Relaxed structures from a DFT study of an adlayer of C2H5 on W(110)

They can include metastable forms and reference structures, such as a clean host or a free molecule. Learned potentials proposed many of the starting structures, and made any amorphous part.

A slab (C8H20W64), relaxed in rev-vdW-DF2 with the first 32 atoms held:
92
Lattice="10.9878 0 0 -3.6626 10.3594 0 0 0 25" pbc="T T F"
W 0 0 6
W 2.747 0 6
W 5.494 0 6
W 8.241 0 6
W -0.916 2.59 6
W 1.831 2.59 6
W 4.578 2.59 6
W 7.325 2.59 6
W -1.831 5.18 6
W 0.916 5.18 6
W 3.663 5.18 6
W 6.41 5.18 6
W -2.747 7.769 6
W 0 7.769 6
W 2.747 7.769 6
W 5.494 7.769 6
W 0.916 1.295 8.243
W 3.663 1.295 8.243
W 6.41 1.295 8.243
W 9.156 1.295 8.243
W 0 3.885 8.243
W 2.747 3.885 8.243
W 5.494 3.885 8.243
W 8.241 3.885 8.243
W -0.916 6.475 8.243
W 1.831 6.475 8.243
W 4.578 6.475 8.243
W 7.325 6.475 8.243
W -1.831 9.064 8.243
W 0.916 9.064 8.243
W 3.663 9.064 8.243
W 6.41 9.064 8.243
W 2.747 0 10.484
W 5.485 0.011 10.479
W 10.978 0.01 10.5
W -0.905 2.587 10.488
W 1.826 2.59 10.501
W 4.574 2.597 10.492
W 7.322 2.592 10.488
W 0.911 5.197 10.483
W 3.661 5.182 10.492
W 6.404 5.185 10.491
W 9.155 5.177 10.477
W 0.001 7.766 10.486
W 2.739 7.771 10.497
W 5.496 7.772 10.492
W 8.234 7.77 10.5
W 4.585 10.354 10.485
W 6.467 1.273 12.641
W 2.708 3.941 12.649
W 8.199 3.925 12.623
W -1.859 9.086 12.621
W 3.629 9.103 12.631
W 0.911 1.292 12.718
W 3.7 1.289 12.672
W 9.144 1.323 12.673
W -0.012 3.874 12.675
W 5.475 3.875 12.718
W -0.906 6.475 12.7
W 1.833 6.494 12.704
W 4.543 6.542 12.68
W 7.375 6.463 12.663
W 6.397 9.023 12.743
W 0.891 9.071 12.697
C 3.959 3.032 14.35
C -0.334 2.181 14.411
C 6.105 7.292 14.396
C 0.654 7.323 14.462
H -0.449 7.022 14.648
H 1.522 0.915 14.712
H 9.607 1.838 14.715
H 3.794 1.935 14.655
H -0.365 3.292 14.687
H 2.994 3.557 14.691
H 6.049 3.942 14.691
H 5.122 6.747 14.657
H 0.567 8.458 14.657
H 6.053 9.569 14.685
H 6.907 6.582 14.78
C 5.096 3.567 15.23
C 6.156 8.562 15.247
C 0.714 1.496 15.288
H 1.444 5.691 15.689
C 1.401 6.79 15.706
H 2.432 7.171 15.726
H 4.764 4.426 15.831
H 7.093 8.627 15.818
H 0.273 0.733 15.946
H 1.283 2.227 15.882
H 5.508 2.777 15.877
H 5.287 8.628 15.921
H 0.893 7.103 16.636

A slab (C12H30W64), relaxed in rev-vdW-DF2 with the first 32 atoms held:
106
Lattice="10.9878 0 0 -3.6626 10.3594 0 0 0 25" pbc="T T F"
W 0 0 6
W 2.747 0 6
W 5.494 0 6
W 8.241 0 6
W -0.916 2.59 6
W 1.831 2.59 6
W 4.578 2.59 6
W 7.325 2.59 6
W -1.831 5.18 6
W 0.916 5.18 6
W 3.663 5.18 6
W 6.41 5.18 6
W -2.747 7.769 6
W 0 7.769 6
W 2.747 7.769 6
W 5.494 7.769 6
W 0.916 1.295 8.243
W 3.663 1.295 8.243
W 6.41 1.295 8.243
W 9.156 1.295 8.243
W 0 3.885 8.243
W 2.747 3.885 8.243
W 5.494 3.885 8.243
W 8.241 3.885 8.243
W -0.916 6.475 8.243
W 1.831 6.475 8.243
W 4.578 6.475 8.243
W 7.325 6.475 8.243
W -1.831 9.064 8.243
W 0.916 9.064 8.243
W 3.663 9.064 8.243
W 6.41 9.064 8.243
W 0.01 -0.001 10.493
W 5.5 0.002 10.511
W 1.827 2.577 10.486
W 4.566 2.592 10.491
W 7.315 2.577 10.482
W 10.069 2.583 10.481
W -1.828 5.177 10.468
W 0.924 5.192 10.476
W 3.662 5.18 10.482
W 6.404 5.185 10.467
W -2.747 7.771 10.487
W 0.014 7.774 10.496
W 2.749 7.785 10.507
W 5.495 7.776 10.482
W -0.92 10.356 10.5
W 4.571 10.355 10.501
W 3.67 1.396 12.635
W -0.01 3.823 12.627
W 8.214 3.915 12.64
W -0.943 6.384 12.642
W 4.64 6.48 12.637
W 0.934 1.298 12.73
W 6.433 1.326 12.713
W 9.161 1.343 12.657
W 5.463 3.94 12.656
W 2.722 3.972 12.72
W 1.763 6.447 12.688
W 7.36 6.448 12.679
W 0.867 9.004 12.726
W 6.439 9.032 12.667
W -1.84 9.078 12.684
W 3.634 9.057 12.725
C -0.317 2.152 14.425
C 5.184 2.239 14.386
C 8.495 5.614 14.438
C 4.92 8.158 14.377
H 5.153 3.35 14.649
H 8.511 4.466 14.612
H -1.379 5.855 14.611
H 5.006 7.05 14.639
H 1.564 0.969 14.743
H 9.627 1.774 14.694
H 4.12 1.925 14.663
H -0.394 3.252 14.694
C 2.101 5.012 14.689
H 1.834 6.134 14.704
H 5.965 8.543 14.661
H -1.492 9.171 14.698
C -0.338 9.237 14.683
H 7.062 1.093 14.787
H 3.001 9.263 14.751
H 1.152 4.592 15.072
H -0.206 10.266 15.074
C 0.715 1.471 15.319
C 6.176 1.558 15.328
C 3.897 8.806 15.303
H 4.117 5.298 15.536
H -0.058 7.218 15.516
H 6.731 5.809 15.716
C 7.773 6.163 15.687
H 7.768 7.264 15.681
C 3.143 4.867 15.814
C 0.085 8.27 15.805
H 0.272 0.66 15.915
H 5.706 0.745 15.902
H 4.332 9.628 15.891
H 1.235 2.195 15.965
H 6.65 2.284 16.007
H 3.315 3.803 16.049
H 3.425 8.064 15.964
H 1.152 8.393 16.046
H 8.271 5.83 16.616
H 2.798 5.351 16.747
H -0.484 8.454 16.736

A slab (C12H30W64), relaxed in rev-vdW-DF2 with the first 32 atoms held:
106
Lattice="10.9878 0 0 -3.6626 10.3594 0 0 0 25" pbc="T T F"
W 0 0 6
W 2.747 0 6
W 5.494 0 6
W 8.241 0 6
W -0.916 2.59 6
W 1.831 2.59 6
W 4.578 2.59 6
W 7.325 2.59 6
W -1.831 5.18 6
W 0.916 5.18 6
W 3.663 5.18 6
W 6.41 5.18 6
W -2.747 7.769 6
W 0 7.769 6
W 2.747 7.769 6
W 5.494 7.769 6
W 0.916 1.295 8.243
W 3.663 1.295 8.243
W 6.41 1.295 8.243
W 9.156 1.295 8.243
W 0 3.885 8.243
W 2.747 3.885 8.243
W 5.494 3.885 8.243
W 8.241 3.885 8.243
W -0.916 6.475 8.243
W 1.831 6.475 8.243
W 4.578 6.475 8.243
W 7.325 6.475 8.243
W -1.831 9.064 8.243
W 0.916 9.064 8.243
W 3.663 9.064 8.243
W 6.41 9.064 8.243
W 5.501 0.002 10.487
W 8.247 0.004 10.499
W 10.982 0 10.486
W 1.836 2.59 10.485
W 4.58 2.59 10.488
W 7.331 2.579 10.502
W 10.062 2.594 10.495
W 0.913 5.175 10.48
W 3.669 5.181 10.487
W 6.415 5.183 10.499
W 9.151 5.18 10.486
W 0.005 7.77 10.485
W 2.748 7.769 10.488
W 5.5 7.759 10.502
W 8.231 7.773 10.495
W -0.918 10.355 10.48
W 5.428 3.835 12.627
W -0.051 3.96 12.648
W 3.597 9.014 12.627
W -1.882 9.14 12.648
W 0.99 1.337 12.659
W 3.691 1.3 12.664
W 6.411 1.262 12.724
W 9.139 1.304 12.678
W 2.686 3.901 12.711
W 8.272 3.925 12.729
W 4.58 6.441 12.724
W -0.841 6.517 12.659
W 1.86 6.479 12.665
W 7.308 6.484 12.678
W 0.855 9.081 12.711
W 6.441 9.104 12.729
C 5.212 2.14 14.422
C 1.158 3.093 14.38
C 3.38 7.32 14.422
C -0.672 8.273 14.38
H 6.996 0.824 14.749
H 9.254 0.934 14.707
H 4.169 1.779 14.709
H 1.026 1.999 14.674
H 5.158 3.249 14.678
H 0.178 3.572 14.713
H 3.212 4.05 14.71
C 7.674 4.986 14.678
H 5.165 6.005 14.749
H 7.423 6.114 14.707
H 2.337 6.96 14.709
H -0.805 7.179 14.674
H 3.326 8.429 14.678
H -1.653 8.752 14.713
H 1.381 9.23 14.711
C 5.843 10.166 14.678
H 6.726 4.562 15.064
H 4.895 9.741 15.065
C 6.25 1.471 15.321
C 2.274 3.67 15.254
C 4.419 6.651 15.321
C 0.443 8.851 15.254
H 0.529 0.104 15.531
H -1.304 5.283 15.532
H 6.871 2.211 15.846
H 1.914 4.549 15.81
C 8.726 4.809 15.791
H 5.039 7.391 15.846
H 0.082 9.729 15.81
C 6.895 9.99 15.791
H 8.937 3.738 15.949
H 5.793 0.778 16.043
H 2.676 2.919 15.953
H 3.962 5.957 16.043
H 0.845 8.099 15.953
H 7.106 8.919 15.951
H 10.209 0.052 16.753
H 8.376 5.228 16.754

A slab (C12H30W64), relaxed in rev-vdW-DF2 with the first 32 atoms held:
106
Lattice="10.9878 0 0 -3.6626 10.3594 0 0 0 25" pbc="T T F"
W 0 0 6
W 2.747 0 6
W 5.494 0 6
W 8.241 0 6
W -0.916 2.59 6
W 1.831 2.59 6
W 4.578 2.59 6
W 7.325 2.59 6
W -1.831 5.18 6
W 0.916 5.18 6
W 3.663 5.18 6
W 6.41 5.18 6
W -2.747 7.769 6
W 0 7.769 6
W 2.747 7.769 6
W 5.494 7.769 6
W 0.916 1.295 8.243
W 3.663 1.295 8.243
W 6.41 1.295 8.243
W 9.156 1.295 8.243
W 0 3.885 8.243
W 2.747 3.885 8.243
W 5.494 3.885 8.243
W 8.241 3.885 8.243
W -0.916 6.475 8.243
W 1.831 6.475 8.243
W 4.578 6.475 8.243
W 7.325 6.475 8.243
W -1.831 9.064 8.243
W 0.916 9.064 8.243
W 3.663 9.064 8.243
W 6.41 9.064 8.243
W 0 0.005 10.471
W 5.494 0.005 10.471
W -0.903 2.589 10.492
W 1.839 2.603 10.497
W 4.591 2.59 10.491
W 7.333 2.603 10.498
W 0.926 5.186 10.498
W 3.657 5.175 10.501
W 6.42 5.186 10.497
W 9.15 5.175 10.501
W -0.011 7.765 10.484
W 2.736 7.756 10.489
W 5.483 7.765 10.484
W 8.23 7.756 10.489
W -0.918 10.358 10.473
W 4.576 10.358 10.473
W 3.728 1.273 12.637
W 9.221 1.273 12.639
W 0.884 9.062 12.636
W 6.378 9.062 12.636
W 0.939 1.223 12.716
W 6.434 1.223 12.716
W 0.013 3.835 12.659
W 5.508 3.835 12.659
W 2.735 3.868 12.708
W 8.229 3.868 12.706
W -0.906 6.526 12.659
W 1.86 6.487 12.722
W 4.588 6.526 12.659
W 7.354 6.486 12.722
W -1.851 9.112 12.665
W 3.643 9.111 12.665
C 3.995 2.983 14.385
C 9.487 2.985 14.387
C 0.607 7.397 14.4
C 6.102 7.396 14.4
H 4.109 1.876 14.629
H 9.602 1.877 14.627
C 1.598 0.18 14.681
C 7.093 0.178 14.681
H -0.448 3.356 14.659
H 5.045 3.357 14.66
H -0.44 7.022 14.674
H 5.054 7.022 14.674
H 0.526 8.507 14.651
H 6.024 8.505 14.652
H -1.836 9.406 14.695
H 3.656 9.404 14.695
H 7.985 6.244 14.786
H 2.495 6.255 14.791
H 2.091 4.046 14.86
H 7.585 4.036 14.885
H 2.566 0.571 15.047
H 8.06 0.567 15.048
C 1.624 6.748 15.336
C 7.119 6.743 15.333
C 2.994 3.596 15.37
C 8.494 3.593 15.385
H 1.425 10.293 15.559
H 6.919 10.293 15.561
C 0.573 0.368 15.814
C 6.066 0.367 15.813
H 1.171 5.954 15.948
H 6.665 5.951 15.946
H 0.412 1.439 16.02
H 5.907 1.438 16.02
H 2.568 2.828 16.037
H 3.449 4.403 15.963
H 8.954 4.403 15.97
H 2.118 7.496 15.977
H 7.619 7.489 15.971
H 8.085 2.824 16.059
H -2.735 10.268 16.756
H 2.757 10.266 16.755

A slab (C12H30W64), relaxed in rev-vdW-DF2 with the first 32 atoms held:
106
Lattice="10.9878 0 0 -3.6626 10.3594 0 0 0 25" pbc="T T F"
W 0 0 6
W 2.747 0 6
W 5.494 0 6
W 8.241 0 6
W -0.916 2.59 6
W 1.831 2.59 6
W 4.578 2.59 6
W 7.325 2.59 6
W -1.831 5.18 6
W 0.916 5.18 6
W 3.663 5.18 6
W 6.41 5.18 6
W -2.747 7.769 6
W 0 7.769 6
W 2.747 7.769 6
W 5.494 7.769 6
W 0.916 1.295 8.243
W 3.663 1.295 8.243
W 6.41 1.295 8.243
W 9.156 1.295 8.243
W 0 3.885 8.243
W 2.747 3.885 8.243
W 5.494 3.885 8.243
W 8.241 3.885 8.243
W -0.916 6.475 8.243
W 1.831 6.475 8.243
W 4.578 6.475 8.243
W 7.325 6.475 8.243
W -1.831 9.064 8.243
W 0.916 9.064 8.243
W 3.663 9.064 8.243
W 6.41 9.064 8.243
W 5.502 -0.001 10.483
W 8.248 0.002 10.496
W 10.982 0.003 10.489
W 1.835 2.587 10.488
W 4.575 2.594 10.491
W 7.333 2.586 10.497
W 10.06 2.593 10.495
W 0.915 5.174 10.482
W 3.671 5.179 10.483
W 6.417 5.181 10.496
W 9.151 5.183 10.489
W 0.004 7.767 10.488
W 2.744 7.773 10.491
W 5.502 7.765 10.498
W 8.229 7.773 10.495
W -0.916 10.353 10.482
W 5.422 3.853 12.646
W 3.591 9.033 12.646
W 0.989 1.336 12.659
W 3.697 1.297 12.67
W 6.407 1.264 12.68
W 9.115 1.302 12.689
W 2.687 3.902 12.717
W 8.267 3.924 12.728
W -0.055 3.956 12.65
W 4.576 6.444 12.681
W -0.842 6.516 12.659
W 1.865 6.477 12.67
W 7.284 6.482 12.689
W -1.886 9.136 12.65
W 0.856 9.081 12.717
W 6.435 9.103 12.728
C 5.28 2.084 14.447
C 1.163 3.092 14.377
C 3.449 7.266 14.447
C -0.669 8.271 14.378
H 5.163 3.219 14.616
H 3.329 8.401 14.616
H 9.188 0.942 14.706
H 4.197 1.751 14.656
H 1.026 1.998 14.671
H 0.184 3.577 14.712
H 3.223 4.045 14.701
C 7.632 4.999 14.669
H 7.356 6.122 14.706
H 2.365 6.931 14.655
H -0.806 7.177 14.671
H -1.648 8.756 14.711
H 1.391 9.223 14.704
C 5.8 10.178 14.669
H 6.685 4.57 15.047
H 4.852 9.75 15.045
C 2.283 3.664 15.247
C 0.451 8.843 15.249
H 0.482 0.126 15.532
H -1.348 5.307 15.529
H 6.251 0.524 15.662
C 6.091 1.613 15.675
H 7.083 2.088 15.676
H 4.416 5.705 15.665
C 4.258 6.795 15.676
H 5.25 7.27 15.678
H 1.935 4.542 15.81
C 8.683 4.826 15.783
H 0.101 9.722 15.811
C 6.85 10.004 15.784
H 2.692 2.907 15.937
H 8.9 3.757 15.943
H 0.857 8.086 15.94
H 7.067 8.934 15.942
H 5.581 1.873 16.621
H 3.748 7.058 16.622
H 10.153 0.057 16.745
H 8.325 5.241 16.744

A slab (C14H35W64), relaxed in rev-vdW-DF2 with the first 32 atoms held:
113
Lattice="10.9878 0 0 -3.6626 10.3594 0 0 0 25" pbc="T T F"
W 0 0 6
W 2.747 0 6
W 5.494 0 6
W 8.241 0 6
W -0.916 2.59 6
W 1.831 2.59 6
W 4.578 2.59 6
W 7.325 2.59 6
W -1.831 5.18 6
W 0.916 5.18 6
W 3.663 5.18 6
W 6.41 5.18 6
W -2.747 7.769 6
W 0 7.769 6
W 2.747 7.769 6
W 5.494 7.769 6
W 0.916 1.295 8.243
W 3.663 1.295 8.243
W 6.41 1.295 8.243
W 9.156 1.295 8.243
W 0 3.885 8.243
W 2.747 3.885 8.243
W 5.494 3.885 8.243
W 8.241 3.885 8.243
W -0.916 6.475 8.243
W 1.831 6.475 8.243
W 4.578 6.475 8.243
W 7.325 6.475 8.243
W -1.831 9.064 8.243
W 0.916 9.064 8.243
W 3.663 9.064 8.243
W 6.41 9.064 8.243
W 5.497 0 10.485
W 8.245 0.01 10.467
W 10.97 0.023 10.505
W -0.91 2.587 10.492
W 1.821 2.587 10.493
W 4.579 2.594 10.477
W 7.339 2.587 10.499
W 0.912 5.185 10.491
W 3.658 5.184 10.501
W 6.403 5.18 10.496
W 9.154 5.174 10.486
W 0.011 7.763 10.472
W 2.723 7.785 10.492
W 5.486 7.769 10.481
W 8.23 7.759 10.484
W -0.908 10.353 10.49
W 6.432 1.276 12.623
W 2.734 3.856 12.635
W 8.281 3.927 12.649
W -1.798 9.036 12.61
W 3.648 9.089 12.633
W 6.389 9.127 12.636
W 0.929 1.262 12.727
W 3.669 1.334 12.66
W 0.033 3.863 12.703
W 5.455 3.889 12.723
W -0.947 6.482 12.653
W 1.782 6.514 12.706
W 4.563 6.49 12.655
W 7.293 6.488 12.707
W 9.097 1.364 12.846
W 0.853 9.072 12.835
C 5.238 2.14 14.38
C 1.56 4.634 14.445
C 8.526 5.645 14.408
C 3.492 7.429 14.429
C -2.986 9.855 14.364
H 2.355 7.338 14.544
H 3.545 8.579 14.572
H 4.235 1.66 14.653
H -0.499 3.677 14.732
H 2.503 4.062 14.74
H 5.311 4.416 14.697
H 8.541 4.56 14.733
H -1.408 6.008 14.657
H 6.746 7.009 14.656
H -2.238 9.047 14.667
H 6.994 9.399 14.655
H 5.996 1.39 14.756
H 0.87 1.713 14.765
H 1.753 5.667 14.804
C 8.782 1.576 15.081
C 0.761 9.259 15.082
H 8.021 2.362 15.242
C 5.351 3.398 15.243
C 0.933 0.695 15.276
C 0.387 4.127 15.291
C 7.53 6.415 15.261
H 0.166 10.169 15.283
H 1.784 9.541 15.399
H 9.706 2.036 15.465
H 1.938 0.645 15.716
H 7.422 -0.001 15.769
H 6.295 3.409 15.808
C 4.037 6.94 15.787
H -0.787 7.87 15.776
H 4.503 3.485 15.943
H -0.048 4.944 15.885
H 4.015 5.842 15.853
H 6.926 5.756 15.9
H 8.019 7.188 15.875
H 5.072 7.272 15.938
H 5.457 9.91 15.9
C 8.422 0.4 15.999
H 0.703 3.325 15.973
H 0.851 7.256 16.002
C 0.241 8.174 16.033
H 0.178 0.773 16.073
H 3.437 7.338 16.625
H 8.417 0.696 17.066
H 0.234 8.518 17.085

A slab (C14H35W64), relaxed in rev-vdW-DF2 with the first 32 atoms held:
113
Lattice="10.9878 0 0 -3.6626 10.3594 0 0 0 25" pbc="T T F"
W 0 0 6
W 2.747 0 6
W 5.494 0 6
W 8.241 0 6
W -0.916 2.59 6
W 1.831 2.59 6
W 4.578 2.59 6
W 7.325 2.59 6
W -1.831 5.18 6
W 0.916 5.18 6
W 3.663 5.18 6
W 6.41 5.18 6
W -2.747 7.769 6
W 0 7.769 6
W 2.747 7.769 6
W 5.494 7.769 6
W 0.916 1.295 8.243
W 3.663 1.295 8.243
W 6.41 1.295 8.243
W 9.156 1.295 8.243
W 0 3.885 8.243
W 2.747 3.885 8.243
W 5.494 3.885 8.243
W 8.241 3.885 8.243
W -0.916 6.475 8.243
W 1.831 6.475 8.243
W 4.578 6.475 8.243
W 7.325 6.475 8.243
W -1.831 9.064 8.243
W 0.916 9.064 8.243
W 3.663 9.064 8.243
W 6.41 9.064 8.243
W 5.497 0 10.485
W 8.245 0.01 10.467
W 10.97 0.023 10.505
W -0.91 2.587 10.491
W 1.82 2.587 10.493
W 4.579 2.594 10.477
W 7.339 2.587 10.499
W 0.912 5.185 10.491
W 3.657 5.185 10.501
W 6.403 5.18 10.496
W 9.154 5.173 10.486
W 0.01 7.763 10.472
W 2.723 7.785 10.492
W 5.486 7.769 10.481
W 8.23 7.759 10.484
W -0.908 10.353 10.49
W 6.432 1.276 12.623
W 2.734 3.855 12.635
W 8.28 3.927 12.649
W -1.798 9.035 12.61
W 3.648 9.089 12.633
W 6.39 9.127 12.636
W 0.929 1.262 12.727
W 3.669 1.334 12.66
W 0.033 3.862 12.704
W 5.455 3.889 12.724
W -0.947 6.481 12.653
W 1.781 6.514 12.706
W 4.562 6.49 12.655
W 7.292 6.488 12.707
W 9.096 1.364 12.846
W 0.852 9.072 12.835
C 5.238 2.139 14.38
C 1.56 4.634 14.444
C 8.525 5.645 14.409
C 3.49 7.431 14.428
C -2.985 9.854 14.365
H 2.353 7.336 14.542
H 3.537 8.581 14.57
H 4.235 1.659 14.653
H -0.498 3.675 14.731
H 2.503 4.061 14.739
H 5.311 4.415 14.697
H 8.54 4.561 14.733
H -1.409 6.008 14.658
H 6.745 7.009 14.658
H -2.237 9.046 14.669
H 6.995 9.397 14.655
H 5.996 1.389 14.759
H 0.867 1.712 14.766
H 1.753 5.666 14.804
C 8.783 1.577 15.081
C 0.76 9.26 15.082
H 8.023 2.364 15.244
C 5.35 3.397 15.243
C 0.933 0.694 15.277
C 0.387 4.126 15.29
C 7.529 6.415 15.263
H 0.16 10.167 15.283
H 1.781 9.547 15.398
H 9.709 2.035 15.465
H 1.938 0.646 15.715
H 7.42 0.003 15.771
H 6.293 3.409 15.81
C 4.035 6.944 15.787
H -0.781 7.863 15.776
H 4.501 3.484 15.941
H -0.049 4.941 15.885
H 4.018 5.847 15.854
H 6.927 5.755 15.902
H 8.019 7.188 15.876
H 5.068 7.282 15.94
H 5.453 9.908 15.893
C 8.423 0.4 15.998
H 0.705 3.324 15.972
H 0.86 7.259 16.005
C 0.245 8.174 16.034
H 0.179 0.772 16.074
H 3.432 7.342 16.624
H 8.424 0.693 17.066
H 0.235 8.519 17.086

A slab (C14H35W64), relaxed in rev-vdW-DF2 with the first 32 atoms held:
113
Lattice="10.9878 0 0 -3.6626 10.3594 0 0 0 25" pbc="T T F"
W 0 0 6
W 2.747 0 6
W 5.494 0 6
W 8.241 0 6
W -0.916 2.59 6
W 1.831 2.59 6
W 4.578 2.59 6
W 7.325 2.59 6
W -1.831 5.18 6
W 0.916 5.18 6
W 3.663 5.18 6
W 6.41 5.18 6
W -2.747 7.769 6
W 0 7.769 6
W 2.747 7.769 6
W 5.494 7.769 6
W 0.916 1.295 8.243
W 3.663 1.295 8.243
W 6.41 1.295 8.243
W 9.156 1.295 8.243
W 0 3.885 8.243
W 2.747 3.885 8.243
W 5.494 3.885 8.243
W 8.241 3.885 8.243
W -0.916 6.475 8.243
W 1.831 6.475 8.243
W 4.578 6.475 8.243
W 7.325 6.475 8.243
W -1.831 9.064 8.243
W 0.916 9.064 8.243
W 3.663 9.064 8.243
W 6.41 9.064 8.243
W -0.002 0.004 10.478
W 2.759 -0.001 10.499
W -0.919 2.596 10.502
W 1.819 2.59 10.493
W 4.58 2.583 10.486
W 7.322 2.598 10.493
W 0.902 5.181 10.479
W 3.65 5.175 10.476
W 6.418 5.173 10.471
W 9.133 5.196 10.493
W -2.744 7.769 10.483
W 0.006 7.779 10.472
W 2.729 7.791 10.503
W 5.503 7.765 10.487
W 1.834 10.357 10.494
W 4.565 10.358 10.493
W 9.142 1.27 12.637
W 4.604 6.449 12.602
W -0.932 6.498 12.636
W -1.809 9.042 12.623
W 0.878 1.303 12.728
W 3.699 1.347 12.656
W 6.439 1.277 12.705
W -0.002 3.908 12.67
W 2.716 3.899 12.668
W 5.45 3.894 12.654
W 8.191 3.927 12.704
W 1.818 6.508 12.655
W 3.669 9.034 12.727
W 6.414 9.105 12.658
W 7.263 6.486 12.831
W 0.854 9.126 12.844
C 7.958 2.053 14.438
C 3.872 3.109 14.44
C -1.081 4.861 14.433
C 3.435 7.25 14.374
C -3.009 9.913 14.372
H 3.951 1.973 14.623
H 4.977 3.419 14.588
H 8.781 4.753 14.578
H -1.033 6.011 14.576
H 5.895 1.1 14.723
H 8.901 1.483 14.738
H 0.774 1.827 14.7
H 4.193 6.457 14.68
H 2.437 6.772 14.671
H -2.246 9.159 14.737
H 6.977 9.433 14.651
H 8.15 3.089 14.794
H 3.596 9.477 14.761
C 7.16 6.678 15.076
C 0.541 9.342 15.077
C 0.779 0.805 15.242
H -0.215 10.133 15.237
C 6.782 1.55 15.282
H 6.553 7.581 15.274
C 3.675 8.46 15.274
H 8.179 6.974 15.394
H 1.468 9.799 15.457
C 3.197 3.619 15.731
H 3.095 4.714 15.724
H 4.681 8.427 15.713
H 1.717 0.798 15.816
H 2.193 3.191 15.838
C -0.469 4.37 15.758
H 0.595 4.635 15.811
H 5.627 5.271 15.774
H -0.828 7.779 15.779
H -0.075 0.907 15.931
H 6.345 2.37 15.871
H -0.557 3.278 15.854
H 0.866 7.312 15.89
H 7.096 0.749 15.967
H 7.272 4.679 16.002
C 6.65 5.589 16.029
C 0.179 8.168 15.998
H 2.922 8.534 16.073
H 3.782 3.341 16.628
H -0.979 4.824 16.628
H 6.64 5.936 17.079
H 0.188 8.465 17.064

A slab (C14H35W64), relaxed in rev-vdW-DF2 with the first 32 atoms held:
113
Lattice="10.9878 0 0 -3.6626 10.3594 0 0 0 25" pbc="T T F"
W 0 0 6
W 2.747 0 6
W 5.494 0 6
W 8.241 0 6
W -0.916 2.59 6
W 1.831 2.59 6
W 4.578 2.59 6
W 7.325 2.59 6
W -1.831 5.18 6
W 0.916 5.18 6
W 3.663 5.18 6
W 6.41 5.18 6
W -2.747 7.769 6
W 0 7.769 6
W 2.747 7.769 6
W 5.494 7.769 6
W 0.916 1.295 8.243
W 3.663 1.295 8.243
W 6.41 1.295 8.243
W 9.156 1.295 8.243
W 0 3.885 8.243
W 2.747 3.885 8.243
W 5.494 3.885 8.243
W 8.241 3.885 8.243
W -0.916 6.475 8.243
W 1.831 6.475 8.243
W 4.578 6.475 8.243
W 7.325 6.475 8.243
W -1.831 9.064 8.243
W 0.916 9.064 8.243
W 3.663 9.064 8.243
W 6.41 9.064 8.243
W 0.007 0.006 10.498
W 2.739 0.005 10.48
W 1.819 2.577 10.48
W 4.569 2.588 10.478
W 7.321 2.578 10.48
W 10.062 2.594 10.478
W -1.831 5.182 10.479
W 0.911 5.189 10.489
W 3.651 5.191 10.48
W 6.414 5.181 10.461
W -2.746 7.783 10.488
W 0.012 7.771 10.513
W 2.724 7.784 10.504
W 5.486 7.781 10.495
W 1.849 10.349 10.509
W 4.581 10.356 10.493
W 9.138 1.396 12.623
W 5.456 3.85 12.63
W -0.07 3.904 12.639
W 2.712 3.929 12.639
W 4.577 6.42 12.601
W 0.944 1.285 12.721
W 3.683 1.317 12.651
W 6.445 1.331 12.689
W 8.207 3.958 12.707
W 7.266 6.431 12.654
W -0.883 6.474 12.663
W -1.856 9.02 12.704
W 6.426 9.003 12.675
W 0.962 9.091 12.687
W 1.857 6.436 12.812
W 3.723 9.068 12.785
C -0.321 2.166 14.379
C 5.259 2.192 14.433
C 2.01 8.46 14.544
H 5.039 3.305 14.603
H 2.887 4.072 14.616
C -1.229 7.969 14.614
H 3.134 8.624 14.624
H 1.5 0.877 14.723
H 4.213 1.769 14.657
H 9.608 1.822 14.65
H -0.361 3.269 14.652
C 7.517 4.968 14.655
C 2.597 5.191 14.699
H 7.303 6.095 14.684
H -0.907 6.86 14.652
H 2.005 7.342 14.734
C 5.179 9.081 14.72
H 6.308 9.322 14.65
H -0.293 8.428 14.935
H 6.538 4.593 15.008
H 3.56 5.604 15.057
H 4.833 10.021 15.188
C 0.686 1.467 15.286
H 5.361 6.973 15.303
H 6.69 0.838 15.437
C 6.167 1.791 15.616
H 0.613 4.854 15.575
H -1.49 5.205 15.592
H 7.778 7.768 15.576
H 6.936 2.558 15.764
C 8.526 4.739 15.796
C 5.094 7.946 15.753
C -2.203 8.143 15.792
H 0.899 9.969 15.755
H 0.207 0.713 15.926
H 1.258 2.183 15.894
H 8.711 3.663 15.949
C 1.613 5.187 15.884
C 1.519 9.072 15.894
H -2.299 9.21 16.042
H 4.082 7.847 16.174
H 1.499 6.192 16.32
H 0.926 8.343 16.466
H 2.373 9.354 16.532
H 5.594 1.682 16.553
H 5.777 8.114 16.605
H 1.967 4.527 16.698
H -1.832 7.631 16.7
H 8.141 5.14 16.752
